Orthorhombic La4HF3Cl8 from first principles

La4HF3Cl8 was built from LaHCl2 (P63/mmc; itself a constructed crystal) by replacing 75% of the H by F in an ordered pattern.

HSE06+D3: hybrid DFT (VASP), gave the structure
r2SCAN+D3(BJ): meta-GGA DFT (our DFT code), relaxed for itself
DD-r2SCANH+SOC: dielectric-dependent hybrid DFT (our DFT code), at the HSE06+D3 geometry
SevenNet-0+D3(BJ): machine-learned potential, relaxed for itself

Computing times, on virtual CPUs of a shared AMD EPYC server
Method | k-points | One run
HSE06+D3 (VASP) | 3×3×3 | not given
r2SCAN+D3(BJ) (our DFT code) | 7×7×7 | 3.7 min on 2 CPUs
r2SCAN (our DFT code) | 7×7×7 | 2.4 min on 2 CPUs
DD-r2SCANH+SOC (our DFT code) | 4×4×4 | 13 min on 16 CPUs
SevenNet-0+D3(BJ) | n/a | under 1 s on 1 CPU
One run is the wall time to compute the 16-atom cell from scratch, at fixed geometry with those k-points, plus any analysis of its bands, orbitals and charges, which differs between methods. One run of DD-r2SCANH+SOC (our DFT code) leaves out the run for its permittivity. Semilocal runs correct the energies, forces and stresses of HSE06+D3 (VASP) for a coarse k-mesh, and a single run's time leaves them out.

HSE06+D3 (VASP): In tests on layered crystals, this functional mostly had a layer's own lattice within 1%, but put the layers 2 to 3% too far apart. DD-r2SCANH is a dielectric-dependent global hybrid on r2SCAN, whose share of exact exchange is 1/ε∞. By the cell's electronic permittivity in r2SCAN, 1/ε∞ is 31.9%. The HSE06+D3 k-mesh is coarse, which can put its gap about 0.1 eV off.

The crystal is orthorhombic, Imm2 (No. 44), with a = 4.125 Å, b = 26.197 Å, c = 7.169 Å. Its sites are F 4d (0, 0.2506, 0.666), 2a (0, 0, 0.338); H 2b (0, 1/2, 0.330); Cl 4d (0, 0.4329, 0.658), 4d (0, 0.0668, 0.675), 4d (0, 0.1819, 0.335), 4d (0, 0.3180, 0.331); La 4d (0, 0.2497, 0.999), 2b (0, 1/2, 0.005), 2a (0, 0, 0.998).

Property | Method and value
Band gap (eV) | HSE06+D3 gives 5.50, r2SCAN+D3(BJ) gives 4.34, DD-r2SCANH+SOC gives 7.02
Formation energy (eV/atom) | r2SCAN+D3(BJ) gives −3.080, SevenNet-0+D3(BJ) gives −2.847
Volume per atom (Å³) | HSE06+D3 gives 24.21, r2SCAN+D3(BJ) gives 23.80, SevenNet-0+D3(BJ) gives 23.15
Bulk modulus (GPa) | SevenNet-0+D3(BJ) gives 28
Shear modulus (GPa) | SevenNet-0+D3(BJ) gives 14

At 0 K, rVV10 in our DFT code finds no imaginary vibration at the zone centre.